Relaxed structures from a DFT study of randomly placed Al vacancies in Pt2Al3 (P-3m1); 6.0 per 100 lattice sites, or 10% of the Al sites

They can include metastable forms, forms that only their symmetry keeps from distorting, and reference structures, such as a clean host or a free molecule. Many lattices were held, and may come from another functional. Learned potentials proposed many of the starting structures, and made any amorphous part.

A periodic cell (108 Al and 80 Pt atoms), relaxed in PBEsol with the lattice free:
188
Lattice="4.1581 -7.1963 10.4153 -12.4638 -7.207 -0.0117 6.2044 -10.7799 -10.3913" pbc="T T T"
Pt -2.087 -15.604 -9.509
Pt 4.143 -12.029 -9.527
Al -4.161 -16.851 -8.555
Al 2.077 -13.287 -8.588
Al 4.149 -9.628 -8.556
Al -2.074 -13.185 -8.542
Al -6.251 -15.437 -7.112
Al -4.197 -19.236 -7.036
Al -2.066 -15.605 -7.035
Al 2.093 -15.61 -7.044
Al 4.147 -12.051 -7.049
Al 0.036 -12.024 -7.027
Pt -4.157 -16.805 -6.068
Pt 0.003 -16.799 -6.083
Pt -2.094 -13.19 -6.054
Pt 2.083 -13.228 -6.093
Pt 6.207 -13.212 -6.077
Pt -0.008 -9.597 -6.063
Pt 4.12 -9.572 -6.084
Pt -6.253 -13.181 -5.932
Al -2.105 -17.983 -5.156
Al -4.17 -14.401 -5.19
Al 0.005 -14.389 -5.151
Al -6.255 -10.782 -5.18
Al -2.097 -10.787 -5.249
Al 2.07 -10.806 -5.166
Al 6.21 -10.809 -5.213
Al 4.115 -7.191 -5.157
Al 8.258 -14.374 -5.115
Al 2.122 -17.99 -4.878
Pt 4.136 -12.04 -4.467
Pt -6.278 -15.634 -4.437
Pt 2.062 -15.525 -4.357
Pt -2.097 -8.371 -4.353
Pt -4.174 -19.182 -4.31
Pt -0.062 -19.137 -4.35
Pt -2.087 -15.591 -4.321
Pt 6.193 -15.498 -4.333
Pt -8.359 -11.98 -4.335
Pt -4.151 -11.976 -4.318
Pt -0.024 -11.982 -4.315
Pt 2.057 -8.398 -4.316
Al -8.309 -9.579 -3.352
Al -4.148 -9.577 -3.351
Al -2.076 -20.367 -3.312
Al 0.028 -16.751 -3.342
Al -4.309 -16.728 -3.287
Al -6.244 -13.31 -3.303
Al -2.097 -13.178 -3.332
Al 2.203 -13.154 -3.317
Al 6.037 -13.142 -3.28
Al 4.217 -9.732 -3.281
Al -0.034 -9.572 -3.343
Al 2.034 -5.987 -3.342
Al -2.232 -5.914 -3.258
Al 0.133 -19.263 -1.877
Al 4.03 -19.112 -1.892
Al 2.191 -15.641 -1.894
Al 6.094 -15.633 -1.871
Al -0.001 -4.74 -1.882
Al -2.098 -22.787 -1.826
Al -4.165 -19.21 -1.836
Al -2.098 -15.576 -1.831
Al -8.401 -11.979 -1.832
Al -4.138 -11.909 -1.808
Al -0.054 -11.925 -1.811
Al -6.198 -8.41 -1.81
Al -2.107 -8.391 -1.824
Al 1.983 -8.328 -1.806
Pt -0.009 -16.771 -0.866
Pt 8.295 -16.802 -0.859
Pt 2.006 -13.203 -0.857
Pt -6.264 -13.112 -0.864
Pt -8.341 -9.619 -0.876
Pt -4.139 -9.551 -0.854
Pt -0.065 -9.534 -0.855
Pt -2.069 -20.391 -0.83
Pt -4.107 -16.806 -0.831
Pt 6.281 -13.238 -0.817
Pt -2.107 -13.149 -0.845
Pt 4.053 -9.516 -0.841
Pt -6.231 -6.082 -0.829
Pt -1.875 -6.115 -0.822
Pt 2.009 -5.949 -0.848
Pt 0.051 -2.483 -0.761
Pt 2.096 -20.425 -0.738
Pt 4.137 -16.793 -0.731
Al 6.15 -10.748 -0.283
Al -2.115 -3.7 -0.227
Al -4.223 -14.39 -0.126
Al 4.135 -14.327 -0.101
Al 2.057 -10.773 -0.14
Al -8.287 -7.223 -0.055
Al 4.132 -7.165 -0.102
Al 2.07 -17.993 0.015
Al 6.234 -17.986 -0.023
Al -0.023 -14.363 -0.028
Al -6.239 -10.774 -0.015
Al 0.026 -0.055 -0.015
Al -4.109 -21.572 0.133
Al -0.046 -21.577 0.145
Al -2.09 -18.03 0.104
Pt -2.077 -22.898 0.845
Pt -4.268 -19.127 0.833
Pt 0.035 -19.149 0.848
Pt -6.275 -15.58 0.837
Pt 4.131 -11.946 0.841
Pt -4.104 -4.89 0.842
Pt 4.173 -19.224 0.907
Pt -2.099 -15.573 0.879
Pt 2.052 -15.562 0.883
Pt 6.234 -15.582 0.888
Pt -8.356 -11.965 0.872
Pt -4.165 -11.981 0.885
Pt -0.048 -11.932 0.866
Pt -10.354 -8.454 0.858
Pt -6.18 -8.398 0.899
Pt -2.11 -8.386 0.867
Pt 1.994 -8.345 0.896
Pt 0.007 -4.856 0.893
Al -4.214 -16.786 1.84
Al -6.266 -13.172 1.808
Al -2.093 -13.128 1.826
Al 2.042 -13.134 1.809
Al 6.199 -13.149 1.844
Al -8.286 -9.596 1.823
Al -4.09 -9.582 1.827
Al 4.086 -9.55 1.824
Al -0.093 -9.533 1.801
Al -6.169 -6.026 1.816
Al -2.033 -6.048 1.808
Al 2.045 -5.964 1.83
Al 0.05 -2.497 1.814
Al -0.01 -16.784 1.851
Al 4.149 -16.802 1.857
Al -4.034 -19.267 3.29
Al -0.153 -19.264 3.31
Al -6.279 -15.582 3.334
Al 4.137 -11.954 3.34
Al -0.019 -11.94 3.343
Al -2.114 -15.584 3.357
Al 2.073 -15.565 3.359
Al 6.221 -15.566 3.368
Al -8.34 -11.992 3.354
Al -4.188 -11.96 3.371
Al -6.212 -8.429 3.371
Al 2.025 -8.374 3.368
Al -2.095 -8.346 3.383
Al -0.039 -4.82 3.39
Pt -4.181 -16.813 4.328
Pt -0.024 -16.793 4.337
Pt -6.275 -13.183 4.313
Pt -2.092 -13.198 4.319
Pt 2.077 -13.171 4.301
Pt 6.231 -13.162 4.332
Pt -8.306 -9.61 4.341
Pt -0.017 -9.568 4.31
Pt 4.124 -9.569 4.332
Pt -2.098 -5.983 4.339
Pt 2.084 -5.994 4.338
Pt -4.149 -9.573 4.363
Al -4.164 -14.399 5.196
Al -0.005 -14.384 5.18
Al 4.151 -14.382 5.212
Al -2.12 -10.784 5.316
Al 6.155 -10.765 5.317
Al 2.103 -10.744 5.349
Al -6.182 -10.782 5.354
Al 4.129 -7.24 5.369
Al -0.08 -7.142 5.385
Pt -0.001 -11.983 5.945
Pt -6.193 -15.568 6.035
Pt 4.115 -12.059 6.049
Pt 1.979 -8.343 6.049
Pt -2.079 -15.575 6.088
Pt -4.143 -12.078 6.056
Pt -8.32 -12.002 6.069
Pt -2.026 -8.454 6.067
Al -6.209 -13.223 7.065
Al -1.934 -13.132 7.128
Al -0.009 -9.733 7.136
Al 2.008 -5.968 7.062
Al -6.336 -15.728 8.519
Al -4.107 -11.924 8.526
Al 2.256 -8.497 8.503
Pt -6.187 -13.197 9.529
Pt 0.046 -9.532 9.571
Al -1.969 -10.856 10.207

A periodic cell (108 Al and 80 Pt atoms), relaxed in PBEsol with the lattice free:
188
Lattice="-6.241 10.8287 5.1924 12.4566 7.2069 -0.0053 -2.0785 3.6192 -15.5951" pbc="T T T"
Al 4.138 7.194 -15.471
Pt 1.958 6.092 -14.766
Pt 4.151 9.626 -14.732
Pt 8.329 9.633 -14.716
Al -0.045 4.827 -13.779
Al -2.124 8.407 -13.808
Al 2.04 8.436 -13.753
Al 6.271 8.431 -13.761
Al 4.151 12.018 -13.758
Al 8.343 12.005 -13.782
Al -2.087 6.019 -12.269
Al 2.265 5.983 -12.308
Al -4.17 9.64 -12.257
Al 2.041 13.256 -12.265
Al 0.01 9.622 -12.239
Al 4.149 9.562 -12.226
Al 8.286 9.611 -12.231
Al 6.241 13.24 -12.239
Pt -0.023 4.814 -11.285
Pt -2.09 8.422 -11.294
Pt 2.085 8.427 -11.266
Pt 6.208 8.383 -11.264
Pt 4.136 12.03 -11.277
Pt 8.302 12.015 -11.263
Pt -4.187 12.065 -11.309
Pt -0.01 12.052 -11.277
Pt 2.045 15.638 -11.3
Pt 6.222 15.643 -11.263
Pt 4.153 19.335 -11.142
Pt -2.102 15.65 -11.047
Al 2.065 18.073 -10.47
Al 0.004 7.227 -10.422
Al -2.1 10.835 -10.447
Al 2.06 10.819 -10.391
Al 6.205 10.8 -10.403
Al -6.235 10.855 -10.393
Al 4.125 14.441 -10.448
Al 8.286 14.43 -10.371
Al -2.062 3.623 -10.346
Al -4.174 14.466 -10.274
Al -0.034 14.466 -10.234
Pt 2.106 6.052 -9.684
Pt 4.132 16.835 -9.653
Pt -2.105 13.155 -9.56
Pt 0.064 16.898 -9.577
Pt -2.07 6.026 -9.541
Pt -4.166 9.64 -9.549
Pt -0.027 9.637 -9.533
Pt 4.132 9.601 -9.534
Pt 8.29 9.614 -9.52
Pt -6.277 13.249 -9.518
Pt 2.069 13.235 -9.534
Pt 6.195 13.224 -9.536
Al -2.083 8.429 -8.563
Al 6.179 8.392 -8.573
Al 4.13 11.991 -8.55
Al 8.283 12.021 -8.563
Al -4.186 12.058 -8.568
Al 0.179 4.917 -8.513
Al 2.142 8.254 -8.513
Al -0.033 12.033 -8.532
Al 2.157 15.731 -8.517
Al 6.089 15.694 -8.516
Al 4.122 19.129 -8.498
Al 0.005 2.414 -7.065
Al -2.068 6.005 -7.058
Al 6.252 5.994 -7.052
Al -4.176 9.634 -7.064
Al -6.253 13.256 -7.053
Al -2.068 13.436 -7.087
Al -0.145 16.799 -7.108
Al 0.021 9.64 -7.044
Al 4.139 9.632 -7.043
Al 8.285 9.602 -7.041
Al 2.059 13.235 -7.04
Al 6.188 13.225 -7.04
Pt -2.087 8.422 -6.083
Pt 6.228 8.41 -6.063
Pt 10.381 8.395 -6.081
Pt 8.287 12.008 -6.08
Pt -4.152 12.057 -6.091
Pt 2.008 15.603 -6.068
Pt 6.228 15.603 -6.065
Pt 4.268 4.742 -6.034
Pt -0.047 4.798 -6.05
Pt 2.066 8.524 -6.043
Pt -0.01 12.042 -6.048
Pt 4.126 12.007 -6.041
Pt 4.133 19.32 -6.023
Pt -2.039 15.686 -5.936
Al 2.104 3.654 -5.396
Al 0.031 7.2 -5.283
Al 4.095 7.163 -5.323
Al 2.1 18.003 -5.332
Al 6.179 18.038 -5.327
Al -2.076 3.61 -5.205
Al 8.312 7.207 -5.178
Al 4.139 14.434 -5.17
Al 8.287 14.429 -5.225
Al -4.149 14.452 -5.197
Al 6.183 10.841 -5.061
Al -2.045 10.866 -5.118
Al -0.002 14.399 -5.042
Al 2.05 10.87 -4.935
Pt -4.168 9.654 -4.457
Pt 0.027 2.388 -4.448
Pt 2.066 5.995 -4.364
Pt 4.149 9.529 -4.364
Pt -2.09 6.035 -4.347
Pt 6.236 6.02 -4.327
Pt -0.038 9.553 -4.348
Pt 8.32 9.615 -4.336
Pt -6.209 13.254 -4.335
Pt -2.132 13.251 -4.343
Pt 2.096 13.284 -4.342
Pt 6.261 13.27 -4.34
Pt 4.162 16.83 -4.337
Pt -0.013 16.871 -4.343
Al 4.12 4.775 -3.355
Al 2.045 8.4 -3.355
Al 8.297 12.032 -3.355
Al 2.069 15.654 -3.362
Al 4.144 19.219 -3.366
Al -0.017 4.678 -3.332
Al 6.217 8.414 -3.338
Al -2.206 8.489 -3.322
Al 10.54 8.483 -3.298
Al -4.151 11.924 -3.324
Al 6.366 15.693 -3.298
Al -2.21 15.768 -3.293
Al 2.071 6.035 -1.878
Al -2.12 6.068 -1.856
Al -0.082 9.765 -1.88
Al 4.132 9.761 -1.907
Al 1.985 13.1 -1.905
Al -1.923 13.161 -1.9
Al 6.162 13.198 -1.871
Al 6.216 6.001 -1.845
Al 8.348 9.611 -1.838
Al 4.208 16.778 -1.84
Pt 4.139 4.8 -0.876
Pt -0.005 4.893 -0.881
Pt -2.096 8.402 -0.868
Pt 2.062 8.448 -0.877
Pt 6.243 8.427 -0.855
Pt 8.316 12.03 -0.879
Pt -4.137 12.071 -0.886
Pt 2.082 15.628 -0.883
Pt 10.364 8.352 -0.843
Pt 4.121 12.048 -0.822
Pt 6.267 15.584 -0.829
Pt -0.014 12.015 -0.647
Al 2.001 3.537 -0.243
Al -2.033 3.582 -0.176
Al -0.041 7.244 -0.074
Al 4.138 7.213 -0.052
Al -6.192 10.779 -0.064
Al 8.328 7.203 -0.044
Al 6.227 10.848 -0.039
Al -2.123 10.811 0.103
Al 4.239 14.492 0.086
Al 2.044 10.845 0.159
Al 0.005 14.387 0.156
Pt -0.008 2.408 0.832
Pt -4.162 9.569 0.775
Pt 4.154 9.614 0.839
Pt 6.306 13.202 0.836
Pt 2.164 13.293 0.83
Pt -2.119 6.004 0.853
Pt 2.057 5.996 0.859
Pt -0.023 9.564 0.86
Pt 8.304 9.63 0.886
Pt -2.184 13.238 0.864
Pt 4.115 16.912 0.854
Al -2.141 8.381 1.806
Al 2.035 8.389 1.836
Al 8.306 12.044 1.835
Al 4.226 12.073 1.819
Al -4.28 12.036 1.86
Al 2.115 15.651 1.851
Al -4.318 9.573 3.254
Al -0.045 9.802 3.312
Al -2.003 13.068 3.315
Al 1.913 13.124 3.284
Al 6.244 13.448 3.295
Al 4.305 16.828 3.32
Pt -4.148 11.901 4.317
Pt 2.039 15.627 4.307

A periodic cell (108 Al and 80 Pt atoms), relaxed in PBEsol with the lattice free:
188
Lattice="4.1662 -7.2053 10.4299 10.3783 -3.5956 -10.4096 10.3764 10.7747 5.2072" pbc="T T T"
Al 12.314 -2.321 -8.48
Pt 8.343 -2.369 -6.038
Pt 12.408 -2.414 -6.002
Pt 14.541 1.141 -6.046
Al 12.287 0.089 -5.585
Al 12.462 -7.156 -5.192
Al 14.484 -3.579 -5.216
Al 16.574 -0.025 -5.201
Al 18.651 3.594 -5.168
Pt 10.429 -1.291 -4.384
Pt 12.461 2.378 -4.351
Pt 12.404 -4.792 -4.319
Pt 6.248 -1.181 -4.313
Pt 14.492 -1.173 -4.311
Pt 16.578 2.393 -4.332
Pt 18.665 6.007 -4.315
Al 14.486 -5.979 -3.374
Al 8.375 -2.369 -3.383
Al 16.552 -2.382 -3.367
Al 10.374 1.066 -3.425
Al 14.508 1.17 -3.356
Al 10.407 -5.956 -3.328
Al 18.665 1.176 -3.34
Al 16.504 4.842 -3.308
Al 20.745 4.788 -3.329
Al 12.471 -4.619 -1.854
Al 10.585 -1.351 -1.908
Al 12.462 2.356 -1.86
Al 8.329 -4.781 -1.834
Al 14.408 -1.269 -1.844
Al 6.265 -1.227 -1.844
Al 8.339 2.373 -1.828
Al 16.613 2.357 -1.831
Al 18.731 6.073 -1.819
Pt 14.534 -5.954 -0.885
Pt 4.127 -2.408 -0.893
Pt 8.371 -2.418 -0.877
Pt 16.593 -2.371 -0.898
Pt 10.438 1.138 -0.908
Pt 14.538 1.182 -0.882
Pt 18.686 1.183 -0.851
Pt 16.718 4.778 -0.855
Pt 20.743 4.823 -0.852
Pt 10.378 -5.981 -0.844
Pt 6.225 1.222 -0.848
Pt 12.421 4.737 -0.845
Pt 12.482 -2.403 -0.63
Al 12.459 -7.21 -0.071
Al 14.572 3.624 -0.108
Al 16.652 7.192 -0.081
Al 14.534 -10.781 0.028
Al 6.249 -3.602 0
Al 18.671 -3.569 0.026
Al 4.139 0.003 -0.011
Al 8.318 -0.001 -0.024
Al 10.389 3.559 -0.005
Al 12.474 7.173 -0.017
Al 20.709 0.019 0.149
Al 18.698 3.546 0.101
Al 6.202 3.6 0.071
Al 10.434 -3.592 0.247
Al 12.525 -0.076 0.247
Al 14.506 -3.542 0.309
Pt 6.233 -1.21 0.747
Pt 14.549 -8.365 0.797
Pt 12.482 -4.91 0.848
Pt 16.594 -4.805 0.796
Pt 14.795 -1.088 0.813
Pt 16.562 2.382 0.838
Pt 14.583 5.99 0.837
Pt 8.309 -4.79 0.904
Pt 2.089 -1.162 0.892
Pt 10.313 -1.166 0.86
Pt 18.626 -1.242 0.865
Pt 4.113 2.392 0.887
Pt 8.304 2.382 0.873
Pt 12.478 2.372 0.888
Pt 20.817 2.431 0.892
Pt 10.394 5.933 0.855
Pt 18.739 5.997 0.896
Al 20.737 -2.353 1.849
Al 12.478 4.798 1.843
Al 16.644 4.757 1.823
Al 14.515 8.412 1.819
Al 12.596 -9.511 1.922
Al 10.405 -6.037 1.881
Al 18.549 -5.944 1.924
Al 16.651 -2.528 1.939
Al 4.248 -2.32 1.886
Al 8.177 -2.31 1.938
Al 6.195 1.05 1.897
Al 10.377 1.173 1.866
Al 14.608 1.194 1.862
Al 22.882 1.172 1.858
Al 8.319 4.797 1.853
Al 14.653 -6.062 1.992
Al 12.415 -4.697 3.3
Al 10.537 -1.333 3.309
Al 14.434 -1.305 3.266
Al 18.662 -1.061 3.325
Al 16.763 2.317 3.309
Al 20.664 2.331 3.347
Al 6.21 5.981 3.346
Al 14.557 5.984 3.33
Al 10.389 6.132 3.318
Al 12.324 9.494 3.304
Al 10.475 -8.415 3.412
Al 8.331 -4.838 3.401
Al 2.041 -1.169 3.384
Al 4.106 2.354 3.372
Al 8.282 2.379 3.363
Al 12.476 2.372 3.37
Pt 4.115 -2.386 4.342
Pt 20.783 -2.419 4.335
Pt 14.548 1.161 4.346
Pt 22.836 1.162 4.347
Pt 8.299 4.792 4.341
Pt 12.456 4.795 4.342
Pt 16.624 4.77 4.331
Pt 14.155 -6.247 4.39
Pt 6.208 -6.005 4.359
Pt 10.431 -6.037 4.366
Pt 8.393 -2.468 4.39
Pt 16.563 -2.376 4.395
Pt 6.194 1.227 4.359
Pt 10.388 1.168 4.36
Pt 12.512 -2.451 4.47
Pt 18.696 1.2 4.487
Pt 10.369 8.38 4.474
Al 14.595 -3.833 4.945
Al 18.64 -3.639 5.04
Al 6.23 -3.561 5.099
Al 8.265 -0.055 5.068
Al 8.311 -7.224 5.193
Al 10.406 -3.643 5.247
Al 12.482 -0.03 5.215
Al 16.6 -0.028 5.228
Al 20.784 -0.027 5.222
Al 10.377 3.577 5.17
Al 14.547 3.575 5.177
Al 18.706 3.589 5.267
Al 12.458 7.192 5.254
Pt 18.699 -1.263 5.976
Pt 12.451 -4.87 6.142
Pt 4.159 -4.806 6.075
Pt 8.3 -4.82 6.122
Pt 6.205 -1.205 6.059
Pt 10.388 -1.208 6.089
Pt 14.548 -1.242 6.129
Pt 8.291 2.372 6.077
Pt 12.474 2.385 6.085
Pt 16.6 2.388 6.092
Pt 20.8 2.37 6.116
Pt 10.366 5.956 6.106
Pt 14.541 5.989 6.071
Al 6.196 -6.039 7.048
Al 10.411 -6.032 7.075
Al 12.487 -2.468 7.072
Al 8.282 -2.389 7.062
Al 16.722 -2.379 7.115
Al 18.699 1.039 7.119
Al 10.373 1.2 7.052
Al 14.544 1.169 7.077
Al 12.456 4.777 7.066
Al 16.598 4.778 7.077
Al 4.166 -4.773 8.568
Al 8.314 -4.807 8.595
Al 6.21 -1.152 8.566
Al 10.403 -1.217 8.575
Al 14.552 -1.197 8.61
Al 8.272 2.398 8.594
Al 12.499 2.404 8.602
Al 16.601 2.387 8.595
Al 10.377 5.979 8.622
Al 14.519 5.967 8.585
Pt 6.236 -6.02 9.547
Pt 10.398 1.18 9.522
Pt 8.314 -2.394 9.56
Pt 12.461 -2.408 9.574
Pt 14.549 1.2 9.572
Pt 18.724 1.19 9.564
Pt 12.472 4.787 9.551
Al 6.237 -3.598 10.391
Al 12.512 0.027 10.578
Pt 10.374 -1.185 11.288
Pt 12.412 2.446 11.253
Pt 16.632 2.394 11.268
Al 12.592 2.296 13.72
